Relaxed structures from a DFT study of BH2 adsorbed on Ir(211)

They can include metastable forms and reference structures, such as a clean host or a free molecule. Learned potentials proposed many of the starting structures, and made any amorphous part.

A slab (BH2Ir72), relaxed in rev-vdW-DF2 with the first 36 atoms held:
75
Lattice="10.5678 0 0 -2.1136 10.3543 0 0 0 25" pbc="T T F"
Ir 9.511 0.863 6
Ir 7.397 2.589 6
Ir 5.284 4.314 6
Ir 3.17 6.04 6
Ir 1.057 7.766 6
Ir -1.057 9.492 6
Ir 3.523 0 6.788
Ir 1.409 1.726 6.788
Ir -0.705 3.451 6.788
Ir 7.75 5.177 6.788
Ir 5.636 6.903 6.788
Ir 3.523 8.629 6.788
Ir 5.988 0.863 7.575
Ir 3.875 2.589 7.575
Ir 1.761 4.314 7.575
Ir -0.352 6.04 7.575
Ir 8.102 7.766 7.575
Ir 5.988 9.492 7.575
Ir 0 0 8.363
Ir 8.454 1.726 8.363
Ir 6.341 3.451 8.363
Ir 4.227 5.177 8.363
Ir 2.114 6.903 8.363
Ir 0 8.629 8.363
Ir 2.466 0.863 9.151
Ir 0.352 2.589 9.151
Ir 8.806 4.314 9.151
Ir 6.693 6.04 9.151
Ir 4.579 7.766 9.151
Ir 2.466 9.492 9.151
Ir 7.045 0 9.938
Ir 4.932 1.726 9.938
Ir 2.818 3.451 9.938
Ir 0.705 5.177 9.938
Ir -1.409 6.903 9.938
Ir 7.045 8.629 9.938
Ir 9.497 0.843 10.721
Ir 7.383 2.571 10.717
Ir 5.271 4.299 10.718
Ir 3.156 6.022 10.717
Ir 1.04 7.748 10.721
Ir -1.069 9.477 10.72
Ir 1.4 1.705 11.472
Ir 9.847 3.425 11.451
Ir 7.727 5.153 11.452
Ir 5.617 6.876 11.452
Ir 3.5 8.607 11.45
Ir 1.391 10.341 11.472
Ir 3.883 2.598 12.248
Ir 5.974 0.875 12.269
Ir 1.776 4.303 12.269
Ir -0.347 6.045 12.259
Ir 8.106 7.771 12.253
Ir 5.992 9.498 12.259
Ir 8.446 1.727 13.14
Ir 6.332 3.451 13.147
Ir 4.228 5.168 13.147
Ir 2.117 6.896 13.14
Ir 0.002 0.005 13.159
Ir 0.004 8.631 13.159
Ir 0.299 2.589 13.764
Ir 8.785 4.302 13.772
Ir 6.681 6.025 13.771
Ir 4.572 7.742 13.772
Ir 2.477 9.44 13.764
Ir 2.416 0.801 13.861
Ir 0.608 5.129 14.502
Ir 9.094 6.831 14.499
Ir 6.988 8.551 14.499
Ir 4.903 10.25 14.502
Ir 5.006 1.645 14.567
Ir 2.724 3.509 14.568
B 3.207 1.772 15.546
H 4.348 1.425 16.22
H 2.64 2.82 16.221

A slab (BH2Ir72), relaxed in rev-vdW-DF2 with the first 36 atoms held:
75
Lattice="10.5678 0 0 -2.1136 10.3543 0 0 0 25" pbc="T T F"
Ir 9.511 0.863 6
Ir 7.397 2.589 6
Ir 5.284 4.314 6
Ir 3.17 6.04 6
Ir 1.057 7.766 6
Ir -1.057 9.492 6
Ir 3.523 0 6.788
Ir 1.409 1.726 6.788
Ir -0.705 3.451 6.788
Ir 7.75 5.177 6.788
Ir 5.636 6.903 6.788
Ir 3.523 8.629 6.788
Ir 5.988 0.863 7.575
Ir 3.875 2.589 7.575
Ir 1.761 4.314 7.575
Ir -0.352 6.04 7.575
Ir 8.102 7.766 7.575
Ir 5.988 9.492 7.575
Ir 0 0 8.363
Ir 8.454 1.726 8.363
Ir 6.341 3.451 8.363
Ir 4.227 5.177 8.363
Ir 2.114 6.903 8.363
Ir 0 8.629 8.363
Ir 2.466 0.863 9.151
Ir 0.352 2.589 9.151
Ir 8.806 4.314 9.151
Ir 6.693 6.04 9.151
Ir 4.579 7.766 9.151
Ir 2.466 9.492 9.151
Ir 7.045 0 9.938
Ir 4.932 1.726 9.938
Ir 2.818 3.451 9.938
Ir 0.705 5.177 9.938
Ir -1.409 6.903 9.938
Ir 7.045 8.629 9.938
Ir 9.5 0.843 10.718
Ir 7.383 2.57 10.721
Ir 5.271 4.3 10.72
Ir 3.154 6.02 10.719
Ir 1.04 7.748 10.722
Ir -1.073 9.474 10.726
Ir 1.392 1.705 11.454
Ir 9.842 3.427 11.452
Ir 7.736 5.16 11.463
Ir 5.622 6.884 11.466
Ir 3.502 8.602 11.453
Ir 1.388 10.33 11.455
Ir 5.994 9.482 12.242
Ir 5.991 0.871 12.254
Ir 3.882 2.592 12.256
Ir 1.757 4.328 12.266
Ir -0.364 6.048 12.258
Ir 8.112 7.776 12.274
Ir 8.455 1.719 13.14
Ir 2.111 6.909 13.141
Ir -0.008 8.629 13.146
Ir -2.106 10.349 13.148
Ir 6.344 3.456 13.155
Ir 4.228 5.18 13.151
Ir 2.463 0.853 13.779
Ir 0.342 2.573 13.776
Ir 8.812 4.267 13.768
Ir 6.649 5.988 13.833
Ir 4.537 7.757 13.768
Ir 2.461 9.484 13.778
Ir 4.875 1.653 14.502
Ir 2.759 3.377 14.498
Ir 0.661 5.095 14.502
Ir 4.883 10.278 14.495
Ir 9.165 6.812 14.59
Ir 6.96 8.625 14.555
B 7.374 6.877 15.665
H -0.891 6.949 16.106
H 7.005 6.623 16.781

A slab (BH2Ir72), relaxed in rev-vdW-DF2 with the first 36 atoms held:
75
Lattice="10.5678 0 0 -2.1136 10.3543 0 0 0 25" pbc="T T F"
Ir 9.511 0.863 6
Ir 7.397 2.589 6
Ir 5.284 4.314 6
Ir 3.17 6.04 6
Ir 1.057 7.766 6
Ir -1.057 9.492 6
Ir 3.523 0 6.788
Ir 1.409 1.726 6.788
Ir -0.705 3.451 6.788
Ir 7.75 5.177 6.788
Ir 5.636 6.903 6.788
Ir 3.523 8.629 6.788
Ir 5.988 0.863 7.575
Ir 3.875 2.589 7.575
Ir 1.761 4.314 7.575
Ir -0.352 6.04 7.575
Ir 8.102 7.766 7.575
Ir 5.988 9.492 7.575
Ir 0 0 8.363
Ir 8.454 1.726 8.363
Ir 6.341 3.451 8.363
Ir 4.227 5.177 8.363
Ir 2.114 6.903 8.363
Ir 0 8.629 8.363
Ir 2.466 0.863 9.151
Ir 0.352 2.589 9.151
Ir 8.806 4.314 9.151
Ir 6.693 6.04 9.151
Ir 4.579 7.766 9.151
Ir 2.466 9.492 9.151
Ir 7.045 0 9.938
Ir 4.932 1.726 9.938
Ir 2.818 3.451 9.938
Ir 0.705 5.177 9.938
Ir -1.409 6.903 9.938
Ir 7.045 8.629 9.938
Ir 9.494 0.843 10.717
Ir 7.382 2.568 10.717
Ir 5.271 4.296 10.72
Ir 3.155 6.022 10.716
Ir 1.042 7.752 10.714
Ir -1.065 9.482 10.714
Ir 9.844 3.426 11.447
Ir 3.507 8.605 11.447
Ir 1.388 1.704 11.454
Ir 7.722 5.162 11.482
Ir 5.629 6.867 11.489
Ir 1.391 10.331 11.453
Ir -0.364 6.045 12.244
Ir 8.123 7.784 12.25
Ir 5.996 0.866 12.26
Ir 3.876 2.594 12.253
Ir 1.767 4.32 12.256
Ir 6.011 9.478 12.285
Ir 0.013 0 13.135
Ir 8.463 1.723 13.141
Ir 6.345 3.437 13.142
Ir 4.211 5.177 13.143
Ir 2.105 6.907 13.136
Ir -0.011 8.633 13.142
Ir 2.459 0.857 13.778
Ir 0.348 2.582 13.776
Ir 8.818 4.268 13.763
Ir 6.651 5.989 13.837
Ir 4.52 7.773 13.767
Ir 2.444 9.483 13.771
Ir 4.873 1.658 14.5
Ir 2.76 3.382 14.5
Ir 0.652 5.105 14.501
Ir 4.839 10.306 14.506
Ir -1.337 6.824 14.577
Ir 6.962 8.69 14.568
B 7.434 6.944 15.565
H 6.639 5.892 15.708
H 6.987 8.034 16.247
